Relaxed surfaces of CdLi2Cl4 (Fd-3m)

Miller indices refer to the conventional cell with roughly a = 10.7 Å. A slab's termination, or an adsorbate's site, needn't be the most stable one. Unless it was free, the lattice is the bulk crystal's, which may come from another functional.

A (310) slab (14 Cd, 56 Cl and 28 Li atoms), relaxed in r2SCAN+rVV10 with the first 36 atoms held:
98
Lattice="10.5892 0 0 0 16.743 0 0 0 26.2319" pbc="T T F"
Cl 5.19 2.446 11.31
Cl 0.104 10.817 11.31
Li 2.647 2.511 11.442
Cd 3.971 6.697 11.442
Li 2.647 10.883 11.442
Cd 1.324 15.069 11.442
Cl 0.104 2.577 11.573
Cl 5.19 10.949 11.573
Cl 8.046 5.155 12.213
Cl 7.838 13.526 12.213
Cl 2.543 4.891 12.345
Li 0 5.023 12.279
Cl 2.752 13.263 12.345
Li 5.295 13.394 12.279
Cl 10.485 7.468 12.984
Cl 5.399 15.84 12.984
Cd 6.618 3.349 13.116
Li 7.942 7.534 13.116
Cd 9.266 11.72 13.116
Li 7.942 15.906 13.116
Cl 5.399 7.6 13.248
Cl 10.485 15.972 13.248
Cl 2.543 1.806 13.887
Cl 2.752 10.178 13.887
Cl 8.046 1.542 14.019
Li 0 1.674 13.953
Cl 7.838 9.914 14.019
Li 5.295 10.046 13.953
Cl 0.104 4.12 14.658
Cl 5.19 12.491 14.658
Cd 3.971 0 14.79
Li 2.647 4.186 14.79
Cd 1.324 8.372 14.79
Li 2.647 12.557 14.79
Cl 5.19 4.252 14.922
Cl 0.104 12.623 14.922
Cl 2.933 7.213 6.949
Cl 7.651 7.046 7.252
Li 5.323 7.272 7.566
Cl 5.329 9.663 7.762
Cl 0.297 0.853 7.901
Cl 4.947 0.916 8.091
Li 2.511 9.378 8.133
Cl 0 9.508 8.11
Cd 8.013 9.275 8.31
Li 2.603 1.012 8.357
Cd 2.045 5.762 8.681
Cl 7.905 11.795 8.675
Cl 7.799 3.528 8.822
Li 5.452 2.99 8.982
Cl 2.747 3.446 8.959
Cl 2.688 11.635 8.959
Li 0.146 11.791 9.124
Cd 5.296 11.785 9.206
Cl 5.214 5.84 9.473
Cd 9.377 1.752 9.582
Li 7.902 5.855 9.599
Cl 10.464 14.122 9.642
Cl 10.479 5.972 9.802
Cl 5.505 14.218 9.752
Li 8.05 14.355 9.96
Li 5.332 0.032 10.26
Cl 2.461 8.362 10.377
Cl 2.765 0.147 10.626
Cl 7.979 8.278 10.642
Cl 7.877 16.698 10.586
Li 10.439 8.378 10.652
Cl 2.765 6.55 15.606
Cl 7.877 6.742 15.646
Li 10.439 15.062 15.58
Cl 7.979 15.162 15.59
Cl 2.461 15.078 15.854
Li 5.332 6.665 15.972
Li 8.05 9.085 16.272
Cl 10.479 0.725 16.43
Cl 5.505 9.222 16.48
Li 7.902 0.843 16.633
Cd 9.377 4.945 16.65
Cl 10.464 9.318 16.59
Cl 5.214 0.857 16.759
Cd 5.296 11.655 17.026
Li 0.146 11.649 17.108
Li 5.452 3.708 17.25
Cl 2.747 3.251 17.273
Cl 2.688 11.805 17.273
Cl 7.799 3.169 17.41
Cd 2.045 0.935 17.551
Cl 7.905 11.646 17.557
Li 2.603 5.685 17.875
Cd 8.013 14.165 17.922
Cl 4.947 5.781 18.141
Cl 0 13.932 18.122
Li 2.511 14.062 18.099
Cl 0.297 5.844 18.331
Cl 5.329 13.777 18.47
Li 5.323 16.168 18.666
Cl 7.651 16.395 18.98
Cl 2.933 16.227 19.283

A (310) slab (14 Cd, 56 Cl and 28 Li atoms), relaxed in r2SCAN+rVV10:
98
Lattice="10.5892 0 0 0 16.743 0 0 0 26.2319" pbc="T T F"
Cl 7.887 3.473 6.757
Cl 8.13 12.028 6.891
Cl 5.598 6.141 7.735
Li 10.243 12.267 7.732
Cl 10.434 14.51 7.817
Li 7.922 5.571 7.876
Cl 10.282 5.932 8.142
Li 7.863 14.374 8.085
Cl 5.522 14.319 8.2
Cl 2.9 0.194 8.783
Cd 8.484 2.433 8.803
Cl 2.399 8.483 8.943
Cd 7.273 10.894 8.881
Li 10.584 8.015 9.04
Cl 8.079 8.579 9.04
Li 5.32 16.516 9.068
Cl 7.905 16.74 9.09
Cd 4.101 6.751 9.502
Cl 5.335 2.346 9.561
Cl 0.122 10.877 9.559
Cd 1.339 15.273 9.652
Cl 0.189 2.441 9.798
Li 2.856 2.393 9.808
Cl 5.007 10.896 9.828
Li 2.566 10.641 9.947
Li 0.214 4.946 10.196
Li 4.995 13.425 10.308
Cl 8.01 4.743 10.374
Cl 7.913 13.092 10.364
Cl 2.729 4.85 10.495
Cl 2.564 13.282 10.58
Li 7.882 7.712 11.345
Cl 10.372 7.359 11.38
Cl 5.486 15.714 11.395
Cl 5.389 7.578 11.549
Li 7.972 16.111 11.458
Cd 6.361 3.297 11.576
Cl 10.496 15.927 11.592
Cd 9.53 11.661 11.651
Li 0.047 1.631 12.181
Cl 2.625 1.785 12.185
Li 5.23 9.985 12.286
Cl 2.662 10.193 12.298
Cl 8.052 1.625 12.417
Cl 7.846 9.988 12.391
Cl 0.21 4.083 12.799
Cl 5.112 12.458 12.836
Li 2.67 4.179 13.019
Cd 4.049 0 13.116
Cd 1.209 8.372 13.116
Li 2.67 12.564 13.213
Cl 5.112 4.285 13.396
Cl 0.21 12.66 13.433
Cl 7.846 6.755 13.841
Cl 8.052 15.118 13.815
Cl 2.662 6.55 13.934
Li 5.23 6.758 13.946
Cl 2.625 14.958 14.046
Li 0.047 15.113 14.051
Cl 10.496 0.816 14.64
Cd 9.53 5.082 14.581
Cl 5.389 9.165 14.683
Cd 6.361 13.446 14.655
Li 7.972 0.632 14.774
Cl 5.486 1.029 14.837
Li 7.882 9.031 14.887
Cl 10.372 9.384 14.852
Cl 2.564 3.461 15.652
Cl 2.729 11.893 15.737
Li 4.995 3.318 15.924
Cl 7.913 3.651 15.868
Cl 8.01 12 15.858
Li 0.214 11.797 16.036
Li 2.566 6.102 16.285
Cl 5.007 5.847 16.404
Cl 0.189 14.302 16.434
Li 2.856 14.35 16.424
Cd 1.339 1.47 16.58
Cl 0.122 5.866 16.673
Cd 4.101 9.992 16.73
Cl 5.335 14.397 16.671
Cl 7.905 0.003 17.142
Li 5.32 0.227 17.164
Cl 8.079 8.164 17.192
Li 10.584 8.728 17.192
Cl 2.399 8.26 17.289
Cd 7.273 5.849 17.351
Cd 8.484 14.31 17.429
Cl 2.9 16.549 17.449
Cl 5.522 2.424 18.032
Li 7.863 2.369 18.147
Cl 10.282 10.811 18.09
Cl 10.434 2.233 18.415
Li 7.922 11.172 18.356
Li 10.243 4.476 18.5
Cl 5.598 10.603 18.496
Cl 8.13 4.715 19.341
Cl 7.887 13.27 19.475

A (111) slab (8 Cd, 32 Cl and 16 Li atoms), relaxed in r2SCAN+rVV10 with the first 22 atoms held:
56
Lattice="7.4877 0 0 0 12.9691 0 0 0 26.6074" pbc="T T F"
Cl 0.147 2.076 11.835
Cl 3.596 2.076 11.835
Cl 5.616 5.574 11.835
Cl 3.891 8.561 11.835
Cl 7.34 8.561 11.835
Cl 1.872 12.059 11.835
Cl 1.872 5.404 11.956
Cl 5.616 11.888 11.956
Li 0 0 13.304
Li 3.744 0 13.304
Li 1.872 3.242 13.304
Li 0 6.485 13.304
Li 3.744 6.485 13.304
Li 5.616 9.727 13.304
Cl 1.872 1.081 14.652
Cl 5.616 7.565 14.652
Cl 5.616 0.911 14.772
Cl 0.147 4.408 14.772
Cl 3.596 4.408 14.772
Cl 1.872 7.395 14.772
Cl 3.891 10.893 14.772
Cl 7.34 10.893 14.772
Li 5.679 5.219 8.02
Li 1.804 11.844 8.038
Li 3.681 8.66 8.089
Cl 1.963 3.06 8.465
Cl 5.684 3.093 8.542
Cl 0.073 0.131 8.626
Cl 3.611 0.067 8.571
Cl 3.829 6.476 8.64
Cl 7.389 6.593 8.625
Cl 1.725 9.643 8.558
Cl 5.637 9.579 8.64
Cd 1.746 5.182 9.51
Cd 5.592 11.925 9.492
Li 1.866 1.333 10.094
Li 5.772 7.573 10.26
Cd 5.61 3.224 10.965
Cd 1.872 9.741 11.079
Cd 1.872 9.711 15.529
Cd 5.618 3.256 15.637
Li 5.601 12.099 16.355
Li 2.049 5.433 16.524
Cd 1.865 1.116 17.112
Cd 5.549 7.237 17.092
Cl 5.627 9.726 17.925
Cl 1.91 3.369 18.047
Cl 0.168 6.417 18.021
Cl 1.855 9.546 18.048
Cl 3.851 12.86 17.989
Cl 7.341 12.906 17.997
Cl 5.507 3.144 18.063
Cl 3.557 6.419 18.101
Li 3.695 10.705 18.544
Li 0.048 10.755 18.535
Li 7.367 4.229 18.591

A (210) slab (10 Cd, 40 Cl and 20 Li atoms), relaxed in r2SCAN+rVV10 with the first 36 atoms held:
70
Lattice="10.5892 0 0 -5.2946 11.8391 0 0 0 28.8666" pbc="T T F"
Cd 3.971 6.512 11.473
Cl 0.104 10.609 11.926
Cl 8.046 4.875 12.019
Cl 2.543 4.596 12.112
Li 0 4.736 12.065
Li 2.647 10.655 12.065
Cl 5.19 10.702 12.205
Cd 6.618 2.96 12.657
Cl -0.104 7.057 13.11
Li 0 1.184 13.249
Cl 2.543 1.324 13.203
Li -2.647 7.103 13.249
Cl 8.046 1.044 13.296
Cl 5.399 7.15 13.389
Cd -1.324 11.247 13.841
Cl 0.104 3.505 14.293
Li 2.647 3.552 14.433
Li 5.295 9.471 14.433
Cl 2.752 9.611 14.387
Cl -2.752 9.331 14.48
Cl 5.19 3.598 14.573
Cd 1.324 7.695 15.025
Cl 5.19 11.793 15.477
Li 7.942 0 15.617
Li 5.295 5.92 15.617
Cl 7.838 6.059 15.571
Cl 2.752 5.78 15.664
Cl 5.399 0.047 15.757
Cd -1.324 4.144 16.209
Cl 5.399 8.241 16.661
Cl 7.838 2.228 16.848
Li 5.295 2.368 16.801
Cl 2.752 2.508 16.754
Li -2.647 8.287 16.801
Cl -0.104 8.334 16.941
Cd 1.324 0.592 17.393
Cl -0.405 1.059 7.166
Li 3.916 11.078 8.081
Cl -1.796 4.691 8.513
Cl 5.236 9.313 8.498
Cd 9.195 2.35 8.969
Cl 5.212 5.854 9.511
Cl 2.913 0.163 9.667
Cl 7.718 0.273 9.665
Li 7.435 5.933 9.892
Li 5.294 0.328 10.071
Cd -3.9 10.127 10.247
Cl 5.129 2.514 10.755
Cl -2.365 8.143 10.787
Cl 2.405 8.398 10.873
Li 2.661 2.266 10.971
Cl 0.13 2.463 11.001
Li 0.063 8.384 11.185
Li -0.045 10.547 17.687
Cl 5.265 4.618 17.808
Li 2.903 4.996 17.96
Cl -2.391 10.602 17.98
Cl 0.237 4.577 18.129
Cl 2.36 10.819 18.135
Li -0.003 6.858 18.807
Cd 4.031 8.829 18.765
Li 8.297 1.146 19.005
Cl -2.339 6.928 19.117
Cl 2.346 7.017 19.118
Cl 0.016 1.143 19.413
Li -0.503 3.307 19.942
Cd 6.543 5.353 19.977
Cl 7.871 3.139 20.32
Cl 5.523 9.504 20.432
Cl 4.749 5.433 21.478

A (111) slab (8 Cd, 32 Cl and 16 Li atoms), relaxed in r2SCAN+rVV10 with the first 22 atoms held:
56
Lattice="7.4877 0 0 0 12.9691 0 0 0 26.6074" pbc="T T F"
Cl 5.616 3.242 11.595
Cl 1.872 9.727 11.595
Cl 0.147 0.085 11.715
Cl 3.596 0.085 11.715
Cl 1.872 3.072 11.715
Cl 3.891 6.57 11.715
Cl 7.34 6.57 11.715
Cl 5.616 9.557 11.715
Cd 1.872 5.404 12.539
Cd 5.616 11.888 12.539
Li 1.872 1.081 13.304
Li 5.616 7.565 13.304
Cd 5.616 3.242 14.068
Cd 1.872 9.727 14.068
Cl 0.147 2.076 14.892
Cl 3.596 2.076 14.892
Cl 5.616 5.574 14.892
Cl 3.891 8.561 14.892
Cl 7.34 8.561 14.892
Cl 1.872 12.059 14.892
Cl 1.872 5.404 15.013
Cl 5.616 11.888 15.013
Li 5.616 3.211 7.612
Cl 5.616 1.233 8.749
Cl 3.879 4.211 8.746
Cl 7.352 4.211 8.746
Cl 1.872 7.853 8.657
Cl 0.234 10.736 8.678
Cl 3.51 10.736 8.678
Cl 1.872 1.129 8.863
Cl 5.616 7.541 8.882
Cd 1.872 5.545 9.046
Cd 5.616 11.746 8.957
Li 3.826 8.654 10.028
Li 7.405 8.654 10.028
Li 1.872 12.011 10.031
Li 0.136 2.044 10.181
Li 3.608 2.044 10.181
Li 5.616 5.572 10.191
Li 1.872 3.074 16.416
Li 3.88 6.602 16.426
Li 7.352 6.602 16.426
Li 5.616 9.604 16.576
Li 0.082 12.961 16.579
Li 3.661 12.961 16.579
Cd 5.616 3.101 17.562
Cl 1.872 1.105 17.726
Cl 5.616 7.517 17.745
Cd 1.872 9.869 17.65
Cl 0.135 4.436 17.861
Cl 3.609 4.436 17.861
Cl 1.872 7.413 17.859
Cl 3.977 10.879 17.929
Cl 7.254 10.879 17.929
Cl 5.616 0.793 17.95
Li 1.872 5.435 18.996

A (310) slab (20 Cd, 80 Cl and 40 Li atoms), relaxed in r2SCAN+rVV10 with the first 50 atoms held:
140
Lattice="10.5892 0 0 0 16.743 0 0 0 31.2549" pbc="T T F"
Cl 10.485 7.468 12.984
Cl 5.399 15.84 12.984
Cd 6.618 3.349 13.116
Li 7.942 7.534 13.116
Cd 9.266 11.72 13.116
Li 7.942 15.906 13.116
Cl 5.399 7.6 13.248
Cl 10.485 15.972 13.248
Cl 2.543 1.806 13.887
Cl 2.752 10.178 13.887
Cl 8.046 1.542 14.019
Li 0 1.674 13.953
Cl 7.838 9.914 14.019
Li 5.295 10.046 13.953
Cl 0.104 4.12 14.658
Cl 5.19 12.491 14.658
Cd 3.971 0 14.79
Li 2.647 4.186 14.79
Cd 1.324 8.372 14.79
Li 2.647 12.557 14.79
Cl 5.19 4.252 14.922
Cl 0.104 12.623 14.922
Li 5.295 6.697 15.627
Cl 7.838 6.829 15.562
Li 0 15.069 15.627
Cl 8.046 15.201 15.562
Cl 2.752 6.565 15.693
Cl 2.543 14.937 15.693
Cl 10.485 0.771 16.333
Cl 5.399 9.143 16.333
Li 7.942 0.837 16.465
Cd 9.266 5.023 16.465
Li 7.942 9.209 16.465
Cd 6.618 13.394 16.465
Cl 5.399 0.903 16.596
Cl 10.485 9.275 16.596
Cl 2.752 3.48 17.236
Cl 2.543 11.852 17.236
Li 5.295 3.349 17.302
Li 0 11.72 17.302
Cl 7.838 3.217 17.368
Cl 8.046 11.588 17.368
Cl 5.19 5.794 18.007
Cl 0.104 14.166 18.007
Cd 1.324 1.674 18.139
Li 2.647 5.86 18.139
Cd 3.971 10.046 18.139
Li 2.647 14.232 18.139
Cl 0.104 5.926 18.271
Cl 5.19 14.297 18.271
Cl 2.929 7.136 6.931
Cl 7.643 7.024 7.206
Li 5.298 7.208 7.521
Cl 5.283 9.602 7.774
Cl 0.294 0.773 7.924
Cl 4.921 0.914 8.149
Li 2.602 9.291 8.165
Cl 0.008 9.413 8.192
Cd 8.005 9.223 8.304
Li 2.588 1.042 8.396
Cl 7.875 11.732 8.649
Cl 7.767 3.473 8.779
Cd 2.036 5.838 8.806
Li 5.401 3.001 9.021
Cl 2.703 3.482 9.002
Cl 2.677 11.565 9.007
Li 0.158 11.661 9.188
Cd 5.29 11.736 9.207
Cd 9.344 1.717 9.545
Cl 5.29 5.771 9.451
Li 7.892 5.814 9.5
Cl 10.373 14.009 9.577
Cl 10.381 5.933 9.799
Cl 5.484 14.174 9.758
Li 7.977 14.326 9.962
Li 5.282 0.032 10.324
Cl 2.524 8.125 10.35
Cl 2.7 0.123 10.646
Li 10.416 8.327 10.637
Cl 7.86 16.67 10.589
Cl 7.942 8.289 10.653
Cd 1.176 15.043 11.326
Cl 5.125 2.459 11.361
Cl 0.18 10.727 11.402
Li 2.561 2.509 11.457
Cl 0.033 2.593 11.546
Cd 4.148 6.543 11.502
Li 2.684 11.059 11.512
Cl 5.165 10.906 11.576
Cl 7.951 5.192 12.144
Li 10.462 4.981 12.243
Cl 7.83 13.518 12.244
Cl 2.501 4.91 12.327
Cl 2.706 13.334 12.342
Li 5.25 13.451 12.295
Cl 7.795 0.113 18.928
Cl 8.001 8.432 18.913
Li 5.168 0.041 19.012
Cl 2.536 8.248 19.01
Li 10.545 8.314 18.96
Cl 2.656 16.574 19.111
Cl 5.328 2.43 19.709
Li 7.979 10.707 19.743
Cl 10.46 10.86 19.678
Li 7.856 2.514 19.798
Cd 9.442 15.223 19.753
Cl 10.42 2.564 19.894
Cd 6.471 6.722 19.929
Cl 5.475 11.039 19.853
Cl 7.995 4.9 20.609
Li 5.121 13.439 20.618
Cl 2.647 13.477 20.602
Cl 2.566 5.096 20.666
Li 10.576 4.991 20.931
Cl 7.818 13.641 20.904
Li 2.683 7.44 21.292
Cl 0.19 7.592 21.497
Cl 5.086 15.832 21.456
Cd 4.049 3.306 21.71
Cl 5.079 7.757 21.678
Li 2.598 15.952 21.755
Cl 10.584 15.995 21.804
Cd 10.584 10.03 22.048
Li 5.453 10.105 22.067
Li 0.106 2.022 22.234
Cl 7.972 10.201 22.248
Cl 7.997 1.541 22.253
Cd 7.331 15.928 22.449
Cl 2.472 1.55 22.476
Cl 2.581 10.034 22.605
Li 7.882 3.981 22.858
Cd 2.71 12.542 22.951
Cl 10.216 4.109 23.105
Cl 5.302 12.353 23.063
Li 7.897 12.475 23.089
Cl 5.589 4.249 23.331
Cl 10.577 12.164 23.481
Li 0.003 14.558 23.734
Cl 2.348 14.742 24.048
Cl 8.224 14.63 24.324
